Relaxed structures from a DFT study of the etch step (*N)2SiF2 + Cl2(g) → (*N)SiClF2 + *NCl (Cl2 breaking the Si-N back bond; once the site has reacted with 1 HF; the site also has a dative bond to *NH2) on β-Si3N4(0001) with 6.0 NH2 and 6.0 NH per nm²

They can include metastable forms and reference structures, such as a clean host or a free molecule. Learned potentials proposed many of the starting structures, and made any amorphous part.

A slab (Cl2F2H44N68Si45), relaxed in r2SCAN+rVV10 with the first 60 atoms held:
161
Lattice="13.1581 0 0 -6.5791 11.3953 0 0 0 25" pbc="T T F"
H 10.907 0.976 6
H 6.859 1.361 6
H 1.971 1.461 6
H 4.328 4.775 6
H 0.28 5.159 6
H 8.55 5.26 6
H -2.251 8.573 6
H 6.859 8.958 6
H 1.971 9.058 6
H 4.546 1.866 6.36
H -0.657 2.727 6.36
H 9.269 3.005 6.359
H -2.033 5.664 6.36
H 5.922 6.525 6.36
H 2.689 6.803 6.359
H 4.546 9.463 6.36
H -0.657 10.323 6.36
H -3.89 10.602 6.359
N 8.772 0 7.197
Si 10.487 0.212 7.197
Si 7.731 1.379 7.197
Si 1.52 2.207 7.197
N -0.203 2.392 7.197
N 4.609 2.426 7.197
N 8.752 2.779 7.197
N 2.193 3.798 7.197
Si 3.908 4.011 7.197
Si 1.152 5.177 7.197
Si 8.099 6.006 7.197
N -1.97 6.225 7.197
N 6.376 6.191 7.197
N 2.173 6.577 7.197
N -4.386 7.597 7.197
Si -2.672 7.809 7.197
Si 7.731 8.975 7.197
Si 1.52 9.804 7.197
N -0.203 9.989 7.197
N 4.609 10.023 7.197
N -4.406 10.375 7.197
N 4.386 0 8.649
N 10.985 1.02 8.649
N 1.97 1.372 8.649
N 6.783 1.406 8.649
Si 5.059 1.591 8.649
Si -1.152 2.42 8.649
Si 9.251 3.586 8.649
N -2.193 3.799 8.649
N 4.406 4.818 8.649
N 0.203 5.205 8.649
N 8.549 5.171 8.649
Si -1.52 5.389 8.649
Si 5.427 6.218 8.649
Si 2.672 7.384 8.649
N 4.386 7.597 8.649
N -2.173 8.617 8.649
N 1.97 8.969 8.649
N 6.782 9.003 8.649
Si 5.059 9.188 8.649
Si -1.152 10.017 8.649
Si -3.908 11.183 8.649
Si 10.492 0.19 10.094
Si 7.743 1.375 10.094
Si 1.518 2.195 10.139
N -0.215 2.398 10.086
N 4.626 2.42 10.094
N 8.767 2.781 10.096
N 2.196 3.789 10.119
Si 3.911 4.001 10.097
Si 1.166 5.175 10.095
Si 8.086 6.014 10.097
N -1.951 6.22 10.094
N 6.362 6.191 10.092
N 2.172 6.589 10.094
N -4.384 7.6 10.118
Si -2.665 7.806 10.105
Si 7.74 8.99 10.1
Si 1.497 9.798 10.102
N -0.226 9.99 10.1
N 4.622 10.009 10.097
N -4.403 10.401 10.111
N 2.2 11.384 10.12
N 6.812 1.377 11.543
Si -1.199 2.419 11.485
Si 9.241 3.609 11.545
N 4.385 4.831 11.535
N 8.537 5.18 11.549
Si -1.49 5.397 11.548
Si 5.413 6.21 11.549
N 6.786 8.974 11.543
N 10.991 0.999 11.557
N 1.913 1.394 11.622
Si 5.097 1.6 11.551
N -2.195 3.811 11.63
N 0.226 5.167 11.554
Si 2.659 7.394 11.558
N -2.184 8.609 11.56
N 1.944 8.967 11.556
Si 5.077 9.174 11.554
Si -1.183 10.017 11.563
Si -3.934 11.223 11.587
N 4.377 0.023 11.663
N 4.377 7.596 11.654
N -0.203 2.415 12.946
N 4.732 2.55 12.923
N 8.751 2.722 12.92
N 6.413 6.183 12.937
N -1.991 6.267 12.923
N 2.156 6.523 12.944
N -0.171 10.011 12.945
N 4.574 10.042 12.944
N -4.479 10.313 12.934
Si 10.457 0.199 13.01
Si 7.725 1.362 13.014
Si 3.926 4.047 13.008
Si 1.172 5.135 13.013
Si 8.11 6.003 13.012
Si -2.687 7.827 13.037
Si 7.702 8.929 13.015
Si 1.522 9.796 13.017
N 8.769 7.583 13.15
N 2.183 11.388 13.15
Si 1.629 2.159 13.247
N 2.223 3.772 13.162
H -0.394 3.292 13.466
H -0.71 1.75 13.586
H 2.91 6.488 13.631
H 6.078 6.857 13.626
H 4.145 9.403 13.614
H -0.518 10.666 13.642
H 4.465 1.927 13.675
H -2.289 5.639 13.663
H 9.12 3.13 13.769
H -4.089 10.655 13.8
F 2.779 1.202 13.96
N 11.12 0.971 14.418
N 0.138 4.992 14.386
N 4.294 4.955 14.431
N 6.712 8.804 14.422
N 2.103 8.987 14.426
N 6.789 1.315 14.464
N 8.628 5.167 14.451
N -2.197 8.498 14.538
H 5.256 5.175 14.635
H -0.467 5.759 14.638
H 1.788 8.044 14.601
H -1.25 8.844 14.593
H 6.063 9.553 14.607
H 6.199 2.097 14.7
H 7.995 4.464 14.81
H 10.606 1.688 14.908
F 1.013 2.18 14.891
H -2.825 9.121 15.023
H 11.619 0.391 15.079
H 0.538 4.529 15.19
H 8.873 5.805 15.197
H 7.272 0.952 15.273
H 3.789 4.662 15.256
H 7.214 8.556 15.265
H 2.101 9.542 15.27
Cl 1.012 0.261 16.384
Cl -5.632 10.07 17.642

A slab (Cl2F2H44N68Si45), relaxed in r2SCAN+rVV10 with the first 60 atoms held:
161
Lattice="13.1581 0 0 -6.5791 11.3953 0 0 0 25" pbc="T T F"
H 10.907 0.976 6
H 6.859 1.361 6
H 1.971 1.461 6
H 4.328 4.775 6
H 0.28 5.159 6
H 8.55 5.26 6
H -2.251 8.573 6
H 6.859 8.958 6
H 1.971 9.058 6
H 4.546 1.866 6.36
H -0.657 2.727 6.36
H 9.269 3.005 6.359
H -2.033 5.664 6.36
H 5.922 6.525 6.36
H 2.689 6.803 6.359
H 4.546 9.463 6.36
H -0.657 10.323 6.36
H -3.89 10.602 6.359
N 8.772 0 7.197
Si 10.487 0.212 7.197
Si 7.731 1.379 7.197
Si 1.52 2.207 7.197
N -0.203 2.392 7.197
N 4.609 2.426 7.197
N 8.752 2.779 7.197
N 2.193 3.798 7.197
Si 3.908 4.011 7.197
Si 1.152 5.177 7.197
Si 8.099 6.006 7.197
N -1.97 6.225 7.197
N 6.376 6.191 7.197
N 2.173 6.577 7.197
N -4.386 7.597 7.197
Si -2.672 7.809 7.197
Si 7.731 8.975 7.197
Si 1.52 9.804 7.197
N -0.203 9.989 7.197
N 4.609 10.023 7.197
N -4.406 10.375 7.197
N 4.386 0 8.649
N 10.985 1.02 8.649
N 1.97 1.372 8.649
N 6.783 1.406 8.649
Si 5.059 1.591 8.649
Si -1.152 2.42 8.649
Si 9.251 3.586 8.649
N -2.193 3.799 8.649
N 4.406 4.818 8.649
N 0.203 5.205 8.649
N 8.549 5.171 8.649
Si -1.52 5.389 8.649
Si 5.427 6.218 8.649
Si 2.672 7.384 8.649
N 4.386 7.597 8.649
N -2.173 8.617 8.649
N 1.97 8.969 8.649
N 6.782 9.003 8.649
Si 5.059 9.188 8.649
Si -1.152 10.017 8.649
Si -3.908 11.183 8.649
Si 10.493 0.19 10.094
Si 7.745 1.373 10.092
Si 1.515 2.192 10.144
N -0.216 2.399 10.083
N 4.628 2.422 10.093
N 8.765 2.781 10.095
N 2.196 3.787 10.121
Si 3.91 4.002 10.098
Si 1.165 5.173 10.096
Si 8.085 6.015 10.097
N -1.949 6.222 10.094
N 6.361 6.192 10.092
N 2.172 6.588 10.094
N -4.383 7.6 10.12
Si -2.664 7.806 10.106
Si 7.741 8.991 10.101
Si 1.498 9.797 10.102
N -0.225 9.99 10.1
N 4.623 10.008 10.098
N -4.4 10.399 10.11
N 2.201 11.383 10.117
N 6.815 1.373 11.541
Si 5.102 1.604 11.55
Si -1.203 2.424 11.48
Si 9.238 3.611 11.543
N 4.379 4.835 11.535
N 8.534 5.181 11.55
Si -1.489 5.397 11.547
Si 5.411 6.21 11.549
N 6.787 8.976 11.545
N 10.99 1.001 11.556
N 1.908 1.387 11.627
N -2.2 3.815 11.623
N 0.227 5.162 11.556
Si 2.659 7.39 11.558
N -2.181 8.611 11.561
N 1.943 8.964 11.557
Si 5.078 9.175 11.555
Si -1.181 10.02 11.563
Si -3.929 11.224 11.586
N 4.381 0.026 11.661
N 4.377 7.598 11.656
N -0.207 2.432 12.93
N 4.758 2.563 12.919
N 8.75 2.724 12.919
N 6.413 6.186 12.937
N -1.99 6.268 12.923
N 2.158 6.514 12.943
N -0.17 10.013 12.947
N 4.579 10.044 12.946
N -4.472 10.314 12.932
Si 10.461 0.201 13.012
Si 7.728 1.361 13.011
Si 3.925 4.045 13.008
Si 1.178 5.121 13.015
Si 8.108 6.005 13.012
Si -2.685 7.827 13.036
Si 7.707 8.932 13.015
Si 1.524 9.797 13.016
N 2.185 11.388 13.149
N 2.225 3.757 13.178
N 8.77 7.584 13.155
Si 1.63 2.134 13.268
H -0.396 3.306 13.452
H -0.704 1.767 13.568
H 2.912 6.482 13.63
H 6.074 6.857 13.627
H 4.143 9.406 13.613
H -0.508 10.685 13.634
H 4.479 1.938 13.665
H -2.278 5.64 13.666
H 9.116 3.136 13.768
H -4.068 10.649 13.794
F 2.847 1.206 13.94
N 11.111 0.969 14.423
N 0.144 4.986 14.391
N 4.296 4.956 14.431
N 6.719 8.817 14.427
N 2.108 8.983 14.422
N 6.791 1.31 14.464
N 8.622 5.165 14.452
N -2.197 8.504 14.536
H 5.26 5.171 14.633
H 1.787 8.041 14.592
H -1.265 8.891 14.582
H 6.06 9.557 14.608
H 6.206 2.098 14.695
H -0.453 5.757 14.65
F 0.998 2.035 14.843
H 7.983 4.466 14.808
H 10.617 1.694 14.919
H -2.851 9.086 15.037
H 11.689 0.433 15.053
H 0.542 4.515 15.191
H 8.869 5.802 15.2
H 7.29 0.966 15.272
H 3.793 4.661 15.256
H 7.22 8.561 15.267
H 2.097 9.536 15.268
Cl -4.432 11.073 16.646
Cl -6.309 10.934 17.293

A slab (Cl2F2H44N68Si45), relaxed in r2SCAN+rVV10 with the first 60 atoms held:
161
Lattice="13.1581 0 0 -6.5791 11.3953 0 0 0 25" pbc="T T F"
H 10.907 0.976 6
H 6.859 1.361 6
H 1.971 1.461 6
H 4.328 4.775 6
H 0.28 5.159 6
H 8.55 5.26 6
H -2.251 8.573 6
H 6.859 8.958 6
H 1.971 9.058 6
H 4.546 1.866 6.36
H -0.657 2.727 6.36
H 9.269 3.005 6.359
H -2.033 5.664 6.36
H 5.922 6.525 6.36
H 2.689 6.803 6.359
H 4.546 9.463 6.36
H -0.657 10.323 6.36
H -3.89 10.602 6.359
N 8.772 0 7.197
Si 10.487 0.212 7.197
Si 7.731 1.379 7.197
Si 1.52 2.207 7.197
N -0.203 2.392 7.197
N 4.609 2.426 7.197
N 8.752 2.779 7.197
N 2.193 3.798 7.197
Si 3.908 4.011 7.197
Si 1.152 5.177 7.197
Si 8.099 6.006 7.197
N -1.97 6.225 7.197
N 6.376 6.191 7.197
N 2.173 6.577 7.197
N -4.386 7.597 7.197
Si -2.672 7.809 7.197
Si 7.731 8.975 7.197
Si 1.52 9.804 7.197
N -0.203 9.989 7.197
N 4.609 10.023 7.197
N -4.406 10.375 7.197
N 4.386 0 8.649
N 10.985 1.02 8.649
N 1.97 1.372 8.649
N 6.783 1.406 8.649
Si 5.059 1.591 8.649
Si -1.152 2.42 8.649
Si 9.251 3.586 8.649
N -2.193 3.799 8.649
N 4.406 4.818 8.649
N 0.203 5.205 8.649
N 8.549 5.171 8.649
Si -1.52 5.389 8.649
Si 5.427 6.218 8.649
Si 2.672 7.384 8.649
N 4.386 7.597 8.649
N -2.173 8.617 8.649
N 1.97 8.969 8.649
N 6.782 9.003 8.649
Si 5.059 9.188 8.649
Si -1.152 10.017 8.649
Si -3.908 11.183 8.649
Si 10.507 0.195 10.107
Si 7.748 1.379 10.094
Si 1.511 2.192 10.138
N -0.222 2.404 10.1
N 4.627 2.425 10.086
N 8.76 2.787 10.092
N 2.188 3.786 10.128
Si 3.906 4.003 10.103
Si 1.157 5.176 10.099
Si 8.074 6.012 10.1
N -1.956 6.227 10.083
N 6.348 6.178 10.102
N 2.171 6.587 10.092
N 8.771 7.595 10.115
Si -2.67 7.807 10.101
Si 7.74 8.985 10.101
Si 1.507 9.801 10.098
N -0.215 9.988 10.094
N 4.626 10.008 10.102
N -4.386 10.381 10.097
N 2.209 11.387 10.135
N 6.823 1.396 11.547
Si 5.106 1.607 11.538
Si -1.224 2.455 11.497
Si 9.215 3.623 11.543
Si -1.509 5.416 11.542
Si -1.179 10.015 11.547
N 4.399 0.029 11.622
N 11.005 1.007 11.578
N 1.902 1.348 11.607
N 10.928 3.836 11.604
N 4.351 4.81 11.561
N 0.209 5.19 11.554
N 8.503 5.183 11.555
Si 5.398 6.183 11.567
Si 2.675 7.381 11.552
N 4.386 7.589 11.644
N -2.173 8.607 11.553
N 1.953 8.962 11.558
N 6.805 8.994 11.552
Si 5.094 9.166 11.554
Si -3.899 11.195 11.559
N 4.695 2.516 12.908
N 8.75 2.731 12.925
N -2.015 6.273 12.92
N 2.183 6.497 12.933
N -0.161 10.049 12.928
N 4.565 10.038 12.922
N -4.338 10.28 12.921
Si 10.483 0.196 13.037
Si 7.727 1.373 13.022
N -0.272 2.606 12.988
Si 3.849 3.989 13.029
Si 1.167 5.125 13.01
Si 8.093 6.009 13.026
N 6.395 6.187 12.956
Si -2.702 7.84 13.036
Si 7.74 8.969 13.025
Si 1.528 9.83 12.979
N 8.756 7.587 13.147
N 8.776 0.001 13.192
Si 1.521 2.009 13.195
N 2.126 3.699 13.191
H -0.405 3.55 13.383
H 4.404 1.883 13.642
H -2.381 5.644 13.631
H 2.936 6.45 13.624
H -0.5 10.732 13.604
H -0.838 2.057 13.657
H 9.348 2.939 13.715
H 6.02 6.815 13.665
H 4.465 9.438 13.734
H -4.187 10.783 13.787
F 0.67 0.786 14.027
F 2.746 1.504 14.221
H 1.459 7.942 14.346
N 4.239 4.885 14.438
N 0.133 5.106 14.397
N 8.658 5.185 14.442
N 6.784 8.973 14.438
N 11.034 0.995 14.473
N 6.765 1.308 14.454
H -0.513 5.868 14.545
N -2.181 8.507 14.53
H -1.234 8.86 14.535
N 1.835 8.884 14.459
H 6.15 2.081 14.659
H 8.149 4.361 14.729
H 5.187 5.147 14.653
H 6.292 9.805 14.719
H 11.886 0.646 14.893
H -2.789 9.187 14.962
H 10.344 1.178 15.185
H 8.784 5.805 15.232
H 7.094 8.446 15.239
H 7.251 0.996 15.283
H 3.706 4.699 15.274
H 0.572 4.809 15.257
H 1.396 9.326 15.26
Cl 3.621 8.138 15.621
Cl 5.198 7.269 16.833

A slab (Cl2F2H44N68Si45), relaxed in r2SCAN+rVV10 with the first 60 atoms held:
161
Lattice="13.1581 0 0 -6.5791 11.3953 0 0 0 25" pbc="T T F"
H 10.907 0.976 6
H 6.859 1.361 6
H 1.971 1.461 6
H 4.328 4.775 6
H 0.28 5.159 6
H 8.55 5.26 6
H -2.251 8.573 6
H 6.859 8.958 6
H 1.971 9.058 6
H 4.546 1.866 6.36
H -0.657 2.727 6.36
H 9.269 3.005 6.359
H -2.033 5.664 6.36
H 5.922 6.525 6.36
H 2.689 6.803 6.359
H 4.546 9.463 6.36
H -0.657 10.323 6.36
H -3.89 10.602 6.359
N 8.772 0 7.197
Si 10.487 0.212 7.197
Si 7.731 1.379 7.197
Si 1.52 2.207 7.197
N -0.203 2.392 7.197
N 4.609 2.426 7.197
N 8.752 2.779 7.197
N 2.193 3.798 7.197
Si 3.908 4.011 7.197
Si 1.152 5.177 7.197
Si 8.099 6.006 7.197
N -1.97 6.225 7.197
N 6.376 6.191 7.197
N 2.173 6.577 7.197
N -4.386 7.597 7.197
Si -2.672 7.809 7.197
Si 7.731 8.975 7.197
Si 1.52 9.804 7.197
N -0.203 9.989 7.197
N 4.609 10.023 7.197
N -4.406 10.375 7.197
N 4.386 0 8.649
N 10.985 1.02 8.649
N 1.97 1.372 8.649
N 6.783 1.406 8.649
Si 5.059 1.591 8.649
Si -1.152 2.42 8.649
Si 9.251 3.586 8.649
N -2.193 3.799 8.649
N 4.406 4.818 8.649
N 0.203 5.205 8.649
N 8.549 5.171 8.649
Si -1.52 5.389 8.649
Si 5.427 6.218 8.649
Si 2.672 7.384 8.649
N 4.386 7.597 8.649
N -2.173 8.617 8.649
N 1.97 8.969 8.649
N 6.782 9.003 8.649
Si 5.059 9.188 8.649
Si -1.152 10.017 8.649
Si -3.908 11.183 8.649
Si 10.495 0.189 10.095
Si 7.745 1.372 10.088
Si 1.516 2.192 10.143
N -0.215 2.398 10.081
N 4.63 2.421 10.095
N 8.764 2.78 10.094
N 2.198 3.787 10.118
Si 3.911 4.002 10.099
Si 1.168 5.173 10.095
Si 8.084 6.016 10.096
N -1.949 6.223 10.091
N 6.361 6.192 10.093
N 2.173 6.59 10.095
N -4.385 7.6 10.117
Si -2.666 7.807 10.107
Si 7.741 8.993 10.103
Si 1.499 9.796 10.104
N -0.224 9.992 10.101
N 4.623 10.007 10.099
N -4.401 10.4 10.112
N 2.201 11.384 10.121
N 6.811 1.373 11.541
Si -1.202 2.421 11.478
Si 9.245 3.616 11.534
N 4.387 4.828 11.54
N 8.533 5.179 11.548
Si -1.484 5.395 11.54
N 6.79 8.981 11.55
N 10.99 0.997 11.558
N 1.902 1.389 11.625
Si 5.092 1.6 11.553
N -2.197 3.813 11.611
N 0.23 5.163 11.553
Si 5.414 6.208 11.553
Si 2.661 7.393 11.56
N -2.184 8.609 11.561
N 1.951 8.971 11.56
Si 5.081 9.174 11.558
Si -1.187 10.018 11.56
Si -3.934 11.227 11.591
N 4.377 0.025 11.655
N 4.38 7.596 11.657
N -0.213 2.432 12.928
N 4.754 2.548 12.934
N 8.773 2.716 12.911
N 6.417 6.185 12.942
N -1.989 6.257 12.913
N 2.158 6.519 12.945
N -0.165 10.015 12.932
N -4.457 10.312 12.941
Si 10.467 0.2 13.017
Si 7.753 1.355 12.976
Si 3.926 4.039 13.013
Si 1.179 5.124 13.014
Si 8.115 6.009 13.012
Si -2.677 7.818 13.04
Si 7.716 8.937 13.019
Si 1.519 9.792 13.024
N 4.575 10.04 12.95
N 8.775 7.585 13.144
N 2.227 3.761 13.166
N 2.186 11.386 13.161
Si 1.621 2.143 13.272
H -0.402 3.306 13.452
H -0.703 1.764 13.568
H 2.913 6.48 13.631
H 6.085 6.863 13.629
H 4.141 9.402 13.618
H 4.449 1.926 13.676
H -2.251 5.633 13.667
H -0.611 10.448 13.734
H 9.102 3.162 13.76
H -4.054 10.645 13.807
F 2.813 1.203 13.931
N 11.117 0.97 14.424
N 4.296 4.949 14.435
N 0.145 4.984 14.389
N 6.731 8.821 14.434
N 2.089 8.987 14.436
N 6.864 1.519 14.508
H 6.33 2.383 14.536
N 8.631 5.164 14.451
N -2.17 8.438 14.544
H 5.255 5.192 14.628
H 1.791 8.036 14.597
H 6.068 9.562 14.602
H -0.446 5.756 14.656
H -1.191 8.638 14.681
F 0.994 2.085 14.847
H 7.953 4.526 14.846
H 10.646 1.724 14.899
H 11.665 0.426 15.073
H -2.733 9.081 15.081
H 0.543 4.505 15.185
H 8.934 5.803 15.176
H 7.507 1.479 15.293
H 3.808 4.641 15.264
H 7.249 8.603 15.275
H 2.058 9.535 15.284
Cl 5.213 0.36 15.645
Cl -2.961 10.872 16.758

A slab (Cl2F2H44N68Si45), relaxed in r2SCAN+rVV10 with the first 60 atoms held:
161
Lattice="13.1581 0 0 -6.5791 11.3953 0 0 0 25" pbc="T T F"
H 10.907 0.976 6
H 6.859 1.361 6
H 1.971 1.461 6
H 4.328 4.775 6
H 0.28 5.159 6
H 8.55 5.26 6
H -2.251 8.573 6
H 6.859 8.958 6
H 1.971 9.058 6
H 4.546 1.866 6.36
H -0.657 2.727 6.36
H 9.269 3.005 6.359
H -2.033 5.664 6.36
H 5.922 6.525 6.36
H 2.689 6.803 6.359
H 4.546 9.463 6.36
H -0.657 10.323 6.36
H -3.89 10.602 6.359
N 8.772 0 7.197
Si 10.487 0.212 7.197
Si 7.731 1.379 7.197
Si 1.52 2.207 7.197
N -0.203 2.392 7.197
N 4.609 2.426 7.197
N 8.752 2.779 7.197
N 2.193 3.798 7.197
Si 3.908 4.011 7.197
Si 1.152 5.177 7.197
Si 8.099 6.006 7.197
N -1.97 6.225 7.197
N 6.376 6.191 7.197
N 2.173 6.577 7.197
N -4.386 7.597 7.197
Si -2.672 7.809 7.197
Si 7.731 8.975 7.197
Si 1.52 9.804 7.197
N -0.203 9.989 7.197
N 4.609 10.023 7.197
N -4.406 10.375 7.197
N 4.386 0 8.649
N 10.985 1.02 8.649
N 1.97 1.372 8.649
N 6.783 1.406 8.649
Si 5.059 1.591 8.649
Si -1.152 2.42 8.649
Si 9.251 3.586 8.649
N -2.193 3.799 8.649
N 4.406 4.818 8.649
N 0.203 5.205 8.649
N 8.549 5.171 8.649
Si -1.52 5.389 8.649
Si 5.427 6.218 8.649
Si 2.672 7.384 8.649
N 4.386 7.597 8.649
N -2.173 8.617 8.649
N 1.97 8.969 8.649
N 6.782 9.003 8.649
Si 5.059 9.188 8.649
Si -1.152 10.017 8.649
Si -3.908 11.183 8.649
N 8.77 0.006 10.129
Si 10.485 0.221 10.117
Si 7.736 1.395 10.1
Si 1.508 2.223 10.098
N 4.592 2.413 10.082
N -0.215 2.48 10.121
N 8.765 2.786 10.092
Si 3.912 4.009 10.112
Si 1.151 5.19 10.115
Si 8.073 5.983 10.107
N -1.964 6.218 10.077
N 6.345 6.154 10.103
N 2.183 6.586 10.088
N 8.769 7.563 10.114
Si -2.676 7.796 10.093
Si 7.741 8.941 10.091
Si 1.511 9.808 10.097
N -0.209 9.982 10.087
N 4.628 10.03 10.1
N -4.345 10.308 10.074
N 2.195 3.791 10.165
N 1.862 1.209 11.535
N 6.786 1.448 11.547
Si 5.071 1.607 11.54
Si -1.518 5.411 11.537
Si 2.689 7.415 11.534
N -2.19 8.608 11.539
N 6.8 8.93 11.54
N 1.96 8.979 11.546
Si 5.089 9.172 11.545
Si -1.147 9.979 11.546
Si -3.806 11.071 11.536
N 4.437 0.004 11.61
N 10.907 1.072 11.596
Si -1.149 2.442 11.613
Si 9.246 3.594 11.554
N -2.195 3.818 11.642
N 4.348 4.799 11.584
N 0.207 5.246 11.567
N 8.52 5.152 11.551
Si 5.401 6.179 11.573
N 4.4 7.597 11.633
Cl 0.305 0.444 11.835
N 4.448 2.446 12.875
N 8.727 2.726 12.936
N 6.413 6.167 12.948
N -2.059 6.275 12.883
N 2.228 6.556 12.912
N -0.168 9.973 12.938
N 4.574 10.078 12.91
N -4.276 10.198 12.924
Si 10.402 0.213 13.031
Si 7.688 1.373 13.02
Si 8.11 5.972 13.022
Si -2.709 7.841 13.03
Si 7.736 8.909 13.004
Si 1.524 9.782 13.021
Si 3.781 4.015 13.055
Si 1.108 5.295 13.056
N 8.758 7.556 13.147
N 2.131 11.39 13.158
N -0.358 2.709 13.31
N 2.054 3.88 13.354
H 4.127 1.807 13.59
H -0.628 3.669 13.578
H -2.362 5.654 13.627
H 2.973 6.504 13.605
H 6.071 6.823 13.648
H 4.252 9.443 13.641
H -0.526 10.628 13.63
H 9.34 2.902 13.721
H -4.294 10.794 13.748
H -1.032 2.159 13.883
Si 1.358 2.622 14.34
N 6.672 1.322 14.407
N 4.327 4.893 14.436
N 8.667 5.163 14.446
N 0.062 5.49 14.397
H -0.563 6.278 14.425
N 6.733 8.873 14.403
N 2.111 8.984 14.428
N 10.868 0.996 14.503
H 5.319 5.051 14.536
N -2.17 8.465 14.537
H 5.996 2.055 14.564
H 1.826 8.032 14.604
H -1.197 8.738 14.565
H 6.145 9.675 14.571
H 8.183 4.328 14.74
H -2.726 9.203 14.945
Cl 0.781 0.59 15.018
H 11.684 0.653 14.998
F 2.83 2.175 14.954
H 10.123 1.199 15.153
H 8.822 5.782 15.23
H 7.243 8.642 15.246
H 7.075 0.989 15.27
H 3.908 4.588 15.304
H 0.388 5.209 15.307
H 2.101 9.536 15.273
F 0.746 3.297 15.67

A slab (Cl2F2H44N68Si45), relaxed in r2SCAN+rVV10 with the first 60 atoms held:
161
Lattice="13.1581 0 0 -6.5791 11.3953 0 0 0 25" pbc="T T F"
H 10.907 0.976 6
H 6.859 1.361 6
H 1.971 1.461 6
H 4.328 4.775 6
H 0.28 5.159 6
H 8.55 5.26 6
H -2.251 8.573 6
H 6.859 8.958 6
H 1.971 9.058 6
H 4.546 1.866 6.36
H -0.657 2.727 6.36
H 9.269 3.005 6.359
H -2.033 5.664 6.36
H 5.922 6.525 6.36
H 2.689 6.803 6.359
H 4.546 9.463 6.36
H -0.657 10.323 6.36
H -3.89 10.602 6.359
N 8.772 0 7.197
Si 10.487 0.212 7.197
Si 7.731 1.379 7.197
Si 1.52 2.207 7.197
N -0.203 2.392 7.197
N 4.609 2.426 7.197
N 8.752 2.779 7.197
N 2.193 3.798 7.197
Si 3.908 4.011 7.197
Si 1.152 5.177 7.197
Si 8.099 6.006 7.197
N -1.97 6.225 7.197
N 6.376 6.191 7.197
N 2.173 6.577 7.197
N -4.386 7.597 7.197
Si -2.672 7.809 7.197
Si 7.731 8.975 7.197
Si 1.52 9.804 7.197
N -0.203 9.989 7.197
N 4.609 10.023 7.197
N -4.406 10.375 7.197
N 4.386 0 8.649
N 10.985 1.02 8.649
N 1.97 1.372 8.649
N 6.783 1.406 8.649
Si 5.059 1.591 8.649
Si -1.152 2.42 8.649
Si 9.251 3.586 8.649
N -2.193 3.799 8.649
N 4.406 4.818 8.649
N 0.203 5.205 8.649
N 8.549 5.171 8.649
Si -1.52 5.389 8.649
Si 5.427 6.218 8.649
Si 2.672 7.384 8.649
N 4.386 7.597 8.649
N -2.173 8.617 8.649
N 1.97 8.969 8.649
N 6.782 9.003 8.649
Si 5.059 9.188 8.649
Si -1.152 10.017 8.649
Si -3.908 11.183 8.649
N 8.764 0.006 10.12
Si 10.477 0.216 10.096
Si 7.73 1.395 10.103
Si 1.497 2.227 10.084
N 4.596 2.41 10.092
N -0.22 2.474 10.109
N 8.759 2.787 10.095
Si 3.916 4.006 10.113
Si 1.157 5.197 10.116
Si 8.077 5.982 10.11
N -1.956 6.222 10.08
N 6.349 6.159 10.104
N 2.19 6.592 10.095
N 8.773 7.56 10.113
Si -2.672 7.797 10.095
Si 7.743 8.937 10.096
Si 1.508 9.808 10.102
N -0.212 9.982 10.086
N 4.63 10.028 10.105
N -4.341 10.303 10.073
N 2.197 3.793 10.167
N 1.847 1.211 11.497
Si -1.506 5.41 11.536
Si 2.686 7.437 11.539
N -2.183 8.602 11.543
Si -1.147 9.98 11.546
Si -3.812 11.078 11.531
N 4.431 0.004 11.614
N 10.886 1.091 11.552
N 6.786 1.435 11.557
Si 5.072 1.6 11.553
Si -1.158 2.449 11.599
Si 9.252 3.594 11.554
N -2.196 3.829 11.616
N 4.374 4.794 11.587
N 8.521 5.155 11.563
N 0.222 5.261 11.573
Si 5.408 6.191 11.574
N 4.402 7.603 11.641
N 6.812 8.923 11.555
N 1.964 8.998 11.555
Si 5.101 9.176 11.555
Cl 0.317 0.399 11.819
Si 10.387 0.22 12.947
N 4.433 2.433 12.903
N 8.754 2.718 12.942
N -2.025 6.271 12.897
N 2.222 6.581 12.92
N -0.169 9.974 12.928
N 4.612 10.118 12.909
N -4.268 10.203 12.923
Si 7.695 1.378 13.034
Si 8.11 5.989 13.024
N 6.413 6.175 12.958
Si -2.689 7.836 13.037
Si 7.749 8.919 13.03
Si 3.827 4.028 13.059
Si 1.114 5.32 13.062
N 8.777 7.558 13.143
Si 1.518 9.777 13.062
N -0.372 2.651 13.169
N 2.146 11.393 13.161
N 2.109 3.912 13.355
H 4.072 1.776 13.585
H -0.834 3.454 13.605
H 2.942 6.582 13.636
H 6.077 6.854 13.642
H -2.244 5.655 13.671
H -0.555 10.554 13.667
H 8.927 3.275 13.774
H 4.495 9.57 13.762
H -4.173 10.753 13.766
Si 1.158 2.66 13.953
F 1.953 1.302 14.196
H 11.839 1.485 14.339
N 6.715 1.35 14.436
N 10.943 1 14.488
N 4.349 4.881 14.452
N 8.594 5.148 14.474
N 0.11 5.421 14.453
N 6.813 8.88 14.452
N 1.929 9.029 14.518
H 6.032 2.069 14.618
H 5.317 5.12 14.589
H -0.491 6.224 14.559
N -2.16 8.442 14.551
H -1.191 8.714 14.64
H 1.739 8.056 14.685
H 10.277 1.692 14.818
H 6.165 9.566 14.821
H 7.885 4.576 14.916
H -2.748 9.097 15.043
H 11.025 0.223 15.247
H 8.995 5.76 15.174
H 7.247 8.4 15.228
H 2.613 9.409 15.169
H 7.093 0.938 15.275
H 3.851 4.728 15.315
H 0.524 5.151 15.333
F 0.758 2.935 15.483
Cl 4.453 10.116 16.349
